Relaxed surfaces of Fe2Ni3 (C2/m)

Miller indices refer to the conventional cell with roughly a = 8.0 Å, b = 3.5 Å, c = 5.6 Å, beta = 135.0°. A slab's termination, or an adsorbate's site, needn't be the most stable one. Unless it was free, the lattice is the bulk crystal's, which may come from another functional.

A (11-2) slab (12 Fe and 18 Ni atoms, net moment 48.4 μB), relaxed in r2SCAN:
30
Lattice="4.3042 0 0 2.0812 6.2892 0 0 0 24.3968" pbc="T T F"
Fe 2.088 1.312 7.034
Fe 4.275 4.994 7.032
Ni 6.369 6.271 7.136
Ni 4.256 2.509 7.179
Ni 2.116 3.769 7.176
Fe 3.649 1.181 9.123
Ni 1.454 2.461 9.119
Fe 3.54 3.778 9.132
Ni 3.564 6.249 9.094
Ni 5.691 4.98 9.153
Ni 0.75 1.16 11.18
Ni 2.906 2.422 11.171
Fe 5.077 3.651 11.176
Ni 2.865 4.94 11.176
Fe 4.956 6.218 11.181
Ni 2.22 1.113 13.221
Fe 4.312 2.402 13.221
Ni 2.179 3.631 13.226
Ni 4.335 4.892 13.217
Fe 2.21 6.123 13.216
Ni 3.698 1.073 15.244
Fe 1.545 2.275 15.265
Ni 3.631 3.591 15.278
Fe 5.74 4.872 15.274
Ni 3.602 6.093 15.303
Ni 2.969 2.283 17.221
Ni 5.133 3.544 17.218
Ni 5.101 6.071 17.26
Fe 0.81 1.058 17.365
Fe 2.996 4.741 17.363

A (31-1) slab (12 Fe and 18 Ni atoms, net moment 48.5 μB), relaxed in r2SCAN:
30
Lattice="4.3829 0 0 2.1786 6.2012 0 0 0 24.4195" pbc="T T F"
Ni 2.965 2.485 7.145
Ni 5.161 3.751 7.15
Ni 2.961 4.935 7.139
Fe 5.099 6.178 7.104
Fe 0.744 1.298 7.167
Ni 3.739 1.214 9.148
Fe 3.747 3.663 9.101
Ni 3.75 6.165 9.137
Ni 1.547 2.459 9.18
Fe 5.959 4.966 9.18
Fe 2.316 1.183 11.151
Fe 4.533 2.477 11.239
Ni 2.339 3.683 11.189
Ni 4.521 4.931 11.185
Ni 2.314 6.183 11.193
Ni 0.931 1.193 13.226
Ni 3.106 2.445 13.235
Ni 5.289 3.693 13.231
Fe 3.095 4.899 13.181
Fe 5.312 6.193 13.269
Fe 1.669 2.41 15.24
Ni 6.081 4.916 15.24
Ni 3.878 1.21 15.283
Fe 3.881 3.712 15.319
Ni 3.889 6.162 15.272
Fe 2.529 1.198 17.316
Ni 4.667 2.441 17.281
Ni 2.467 3.624 17.27
Ni 4.663 4.89 17.275
Fe 2.501 6.078 17.252

A (110) slab (8 Fe and 12 Ni atoms, net moment 32.4 μB), relaxed in r2SCAN:
20
Lattice="4.3042 0 0 -0.7853 4.312 0 0 0 25.5345" pbc="T T F"
Fe 0.69 1.564 7.279
Ni 3.487 3.52 7.792
Ni 2.871 1.154 8.271
Ni 1.391 3.159 8.879
Fe 0.787 0.76 9.521
Fe 3.512 2.718 10.039
Ni 2.912 0.388 10.701
Ni 1.433 2.349 11.271
Ni -0.033 4.281 11.882
Fe 3.65 1.94 12.487
Fe 2.097 3.908 13.047
Ni 1.475 1.567 13.653
Ni 0.01 3.499 14.264
Ni 3.62 1.148 14.834
Fe 2.234 3.13 15.495
Fe 1.441 0.776 16.014
Ni 0.051 2.689 16.655
Ni 3.661 0.382 17.264
Ni 2.26 2.328 17.743
Fe 0.752 4.285 18.255

A (20-1) slab (6 Fe and 9 Ni atoms, net moment 24.8 μB), relaxed in r2SCAN:
15
Lattice="3.5125 0 0 1.7563 4.0156 0 0 0 25.0406" pbc="T T F"
Fe 3.513 0.928 7.165
Ni 1.756 2.443 7.834
Ni 1.756 0.063 8.535
Ni 3.513 1.696 9.387
Fe 1.756 3.3 10.114
Fe 1.756 0.932 10.999
Ni 3.513 2.551 11.724
Ni 3.513 0.147 12.52
Ni 1.756 1.759 13.316
Fe 3.513 3.378 14.041
Fe 3.513 1.01 14.927
Ni 1.756 2.614 15.654
Ni 1.756 0.231 16.506
Ni 3.513 1.867 17.206
Fe 1.756 3.382 17.876
